Relaxed point defects in Mn3Sn2Ge (P6/mmm)

Each is one defect in a periodic cell, named by the atoms that it adds and removes. Nearby atoms may have rearranged, and its site needn't be the most stable one. Unless it was free, the lattice is the bulk crystal's, which may come from another functional.

One interstitial Be atom (BeGe12Mn36Sn24, net moment 89.8 μB), relaxed in r2SCAN with the lattice free:
73
Lattice="-5.2069 -9.042 0 -10.4137 0 0 0 0 -13.7773" pbc="T T T"
Mn -13.002 -9.04 -13.766
Mn -7.821 -9.04 -13.766
Mn -11.715 -6.776 -13.773
Mn -9.109 -6.776 -13.773
Mn -10.412 -4.525 -13.771
Ge -7.805 -4.516 -13.77
Ge -2.605 -4.516 -13.77
Mn -11.722 -2.281 -13.768
Mn -9.101 -2.281 -13.768
Mn -6.496 -6.777 -13.706
Mn -3.914 -6.777 -13.706
Ge -10.412 -0.037 -13.642
Be -5.206 -8.134 -11.47
Sn -12.937 -7.535 -11.47
Sn -7.887 -7.535 -11.47
Sn -10.412 -5.994 -11.47
Sn -5.205 -5.725 -11.47
Sn -10.412 -3.022 -11.47
Sn -5.205 -2.854 -11.47
Sn -7.825 -1.512 -11.47
Sn -2.585 -1.512 -11.47
Ge -10.412 -0.037 -9.297
Mn -13.002 -9.04 -9.173
Ge -10.412 -9.031 -9.151
Mn -7.821 -9.04 -9.174
Mn -11.715 -6.776 -9.166
Mn -9.109 -6.776 -9.166
Mn -6.496 -6.777 -9.234
Mn -3.914 -6.777 -9.234
Mn -10.412 -4.525 -9.168
Ge -7.805 -4.516 -9.169
Ge -2.605 -4.516 -9.169
Mn -11.722 -2.281 -9.172
Mn -9.101 -2.281 -9.172
Mn -6.506 -2.246 -9.156
Mn -3.904 -2.246 -9.156
Mn -5.205 -4.488 -9.142
Sn -13.03 -7.534 -6.885
Sn -7.794 -7.534 -6.885
Sn -10.412 -6.029 -6.876
Sn -5.205 -6.04 -6.89
Sn -10.412 -3.016 -6.877
Sn -5.205 -3.012 -6.866
Sn -7.815 -1.501 -6.874
Sn -2.595 -1.501 -6.874
Mn -13.016 -9.04 -4.581
Ge -10.412 -9.04 -4.581
Mn -7.807 -9.04 -4.581
Mn -14.318 -6.782 -4.581
Mn -11.715 -6.782 -4.581
Mn -9.109 -6.782 -4.581
Mn -6.506 -6.782 -4.581
Mn -10.412 -4.52 -4.581
Ge -7.808 -4.519 -4.581
Mn -5.205 -4.524 -4.581
Ge -2.602 -4.519 -4.581
Mn -11.713 -2.261 -4.581
Mn -9.111 -2.261 -4.581
Mn -6.508 -2.258 -4.581
Mn -3.902 -2.258 -4.581
Ge -10.412 -0.002 -4.581
Sn -13.03 -7.534 -2.277
Sn -7.794 -7.534 -2.277
Sn -10.412 -6.029 -2.286
Sn -5.205 -6.04 -2.273
Sn -10.412 -3.016 -2.285
Sn -5.205 -3.012 -2.296
Sn -7.815 -1.501 -2.289
Sn -2.595 -1.501 -2.289
Ge -10.412 -9.031 -0.012
Mn -5.205 -4.488 -0.021
Mn -6.506 -2.246 -0.006
Mn -3.904 -2.246 -0.006
